Relaxed point defects in In4GeS4 (Pa-3)

Each is one defect in a periodic cell, named by the atoms that it adds and removes. Nearby atoms may have rearranged, and its site needn't be the most stable one. Unless it was free, the lattice is the bulk crystal's, which may come from another functional.

Zn in place of one In atom (Ge8In31S32Zn, charge +1), relaxed in r2SCAN:
72
Lattice="12.3044 0 0 0 12.3044 0 0 0 12.3044" pbc="T T T"
In 11.384 2.756 0.361
In 6.898 8.896 0.463
Ge 0.574 0.574 0.569
In 8.962 5.714 0.74
In 9.448 11.878 0.819
S 11.398 5.158 0.937
S 7.043 11.336 0.945
S 9.032 2.081 0.959
S 9.291 8.231 0.952
Ge 4.921 7.358 1.241
S 5.222 3.032 2.104
S 0.965 9.026 2.073
In 0.364 11.379 2.744
In 5.799 5.415 2.776
In 3.435 8.882 2.76
S 2.114 5.207 3.023
S 4.042 11.354 2.98
S 8.295 5.238 3.142
S 10.166 11.306 3.167
Zn 3.274 3.26 3.266
In 8.884 2.773 3.431
In 11.901 5.358 3.388
In 9.52 8.847 3.419
In 6.555 11.561 3.386
S 11.354 2.987 4.035
S 7.089 9.196 4.114
Ge 7.368 1.244 4.915
Ge 11.096 7.378 4.906
S 0.946 11.391 5.147
S 3.037 2.107 5.213
S 5.212 5.2 5.202
S 3.15 8.285 5.224
In 2.783 5.791 5.405
In 3.395 11.892 5.355
In 0.748 8.953 5.707
In 5.419 2.774 5.796
In 11.558 3.393 6.547
In 6.924 9.562 6.635
In 8.899 0.465 6.898
In 9.558 6.64 6.917
S 11.341 0.951 7.034
S 9.188 4.118 7.084
S 7.121 7.125 7.118
S 9.326 10.262 7.185
Ge 1.251 4.912 7.351
Ge 4.913 11.095 7.376
S 0.963 9.286 8.226
S 5.24 3.145 8.29
In 3.428 9.517 8.842
In 2.774 3.435 8.879
In 0.467 6.894 8.884
In 5.714 0.745 8.956
S 2.09 0.965 9.024
S 4.122 7.088 9.192
S 8.231 0.962 9.29
S 10.263 7.181 9.321
In 11.884 0.826 9.441
In 8.852 3.428 9.516
In 6.641 6.923 9.555
In 9.614 9.612 9.613
S 11.313 3.175 10.161
S 7.183 9.328 10.259
Ge 7.385 4.916 11.091
S 0.954 7.037 11.325
S 3.175 10.165 11.302
Ge 11.263 11.26 11.25
In 2.754 0.363 11.378
S 5.154 0.944 11.394
S 2.991 4.036 11.353
In 3.392 6.548 11.557
In 5.368 3.394 11.891
In 0.828 9.444 11.866

Zn in place of one In atom (Ge8In31S32Zn, charge -1), loosely relaxed in r2SCAN:
72
Lattice="12.3044 0 0 0 12.3044 0 0 0 12.3044" pbc="T T T"
In 11.577 2.771 0.442
In 6.892 8.913 0.43
In 8.948 5.701 0.734
In 9.55 11.854 0.727
S 11.386 5.21 0.943
S 7.113 11.349 0.938
S 9.205 2.07 0.967
S 9.269 8.22 0.955
Ge 1.253 1.23 1.242
Ge 4.897 7.375 1.209
S 5.214 3.029 2.069
S 0.966 9.165 2.062
In 2.765 2.749 2.745
In 5.704 5.411 2.774
In 3.412 8.877 2.757
In 0.46 11.539 2.772
S 4.091 11.335 3.026
S 2.099 5.192 3.066
S 8.232 5.202 3.11
S 10.241 11.344 3.108
In 8.928 2.759 3.42
In 11.888 5.411 3.381
In 9.57 8.893 3.408
In 6.607 11.563 3.373
S 11.369 3.042 4.088
S 7.117 9.189 4.076
Ge 7.405 1.243 4.911
Ge 11.085 7.392 4.917
S 3.056 2.058 5.187
S 5.201 5.207 5.209
S 3.144 8.217 5.199
S 0.955 11.343 5.208
In 3.391 11.842 5.406
In 2.743 5.677 5.49
In 5.423 2.781 5.717
In 0.77 8.899 5.749
In 11.639 3.437 6.628
In 6.912 9.527 6.6
In 8.946 0.45 6.894
In 9.593 6.589 6.931
S 11.374 0.975 7.088
S 9.201 4.073 7.097
S 7.143 7.094 7.092
S 9.287 10.236 7.104
Ge 4.908 11.04 7.404
Ge 1.153 5.138 7.537
S 5.175 3.119 8.226
S 0.948 9.21 8.239
In 5.694 0.747 8.915
In 2.691 3.472 8.87
In 3.368 9.515 8.881
Zn 0.381 7.051 8.972
S 2.086 0.978 9.172
S 4.117 7.089 9.175
S 8.218 0.963 9.261
S 10.326 7.101 9.264
In 11.881 0.718 9.516
In 8.92 3.407 9.537
In 6.617 6.89 9.522
In 9.594 9.504 9.545
S 11.357 3.091 10.233
S 7.134 9.265 10.221
Ge 7.41 4.906 11.056
Ge 11.087 11.038 11.051
S 0.932 7.082 11.231
S 3.122 10.23 11.334
S 5.215 0.939 11.358
S 3.041 4.063 11.361
In 2.774 0.442 11.54
In 3.333 6.583 11.531
In 5.415 3.379 11.848
In 0.754 9.472 11.84

Zn in place of one In atom (Ge8In31S32Zn, atomic moments summing to 0.5 μB), loosely relaxed in r2SCAN:
72
Lattice="12.3044 0 0 0 12.3044 0 0 0 12.3044" pbc="T T T"
In 11.574 2.765 0.436
In 6.909 8.918 0.416
In 8.944 5.704 0.733
In 9.544 11.849 0.723
S 11.378 5.201 0.93
S 9.285 8.222 0.933
S 7.109 11.35 0.928
S 9.202 2.065 0.957
Ge 1.251 1.234 1.248
Ge 4.924 7.388 1.212
S 5.215 3.031 2.096
S 0.971 9.172 2.072
In 3.433 8.917 2.718
In 2.76 2.752 2.757
In 5.721 5.418 2.771
In 0.447 11.55 2.775
S 2.09 5.202 3.049
S 4.079 11.374 3.028
S 8.242 5.203 3.111
S 10.231 11.343 3.103
In 8.915 2.756 3.406
In 11.874 5.411 3.359
In 9.549 8.896 3.383
In 6.6 11.57 3.364
S 11.366 3.044 4.087
S 7.103 9.193 4.063
Ge 7.401 1.242 4.91
Ge 11.067 7.39 4.878
S 3.023 2.096 5.22
S 5.23 5.212 5.213
S 3.162 8.261 5.168
S 0.943 11.344 5.216
In 2.802 5.758 5.414
In 3.375 11.865 5.414
In 5.412 2.777 5.722
In 0.761 8.893 5.664
In 11.519 3.417 6.614
In 6.913 9.536 6.586
In 8.939 0.438 6.891
In 9.574 6.597 6.888
S 11.373 0.967 7.094
S 9.144 4.085 7.103
S 7.138 7.104 7.089
S 9.295 10.226 7.09
Ge 1.243 4.962 7.42
Ge 4.91 11.053 7.395
S 5.185 3.127 8.241
S 1.004 9.102 8.173
In 5.698 0.741 8.926
In 3.413 9.489 8.872
In 2.748 3.444 8.983
Zn 0.322 7.128 9.099
S 2.082 0.982 9.184
S 4.116 7.054 9.165
S 10.317 7.059 9.243
S 8.22 0.946 9.261
In 11.87 0.724 9.528
In 6.618 6.871 9.517
In 9.585 9.503 9.531
In 8.906 3.389 9.554
S 11.353 3.095 10.225
S 7.134 9.25 10.205
Ge 11.084 11.026 11.046
Ge 7.407 4.899 11.065
S 0.952 7.054 11.288
S 3.113 10.211 11.315
S 5.206 0.933 11.365
S 3.046 4.069 11.42
In 3.376 6.595 11.538
In 2.772 0.422 11.557
In 5.43 3.364 11.88
In 0.751 9.472 11.857
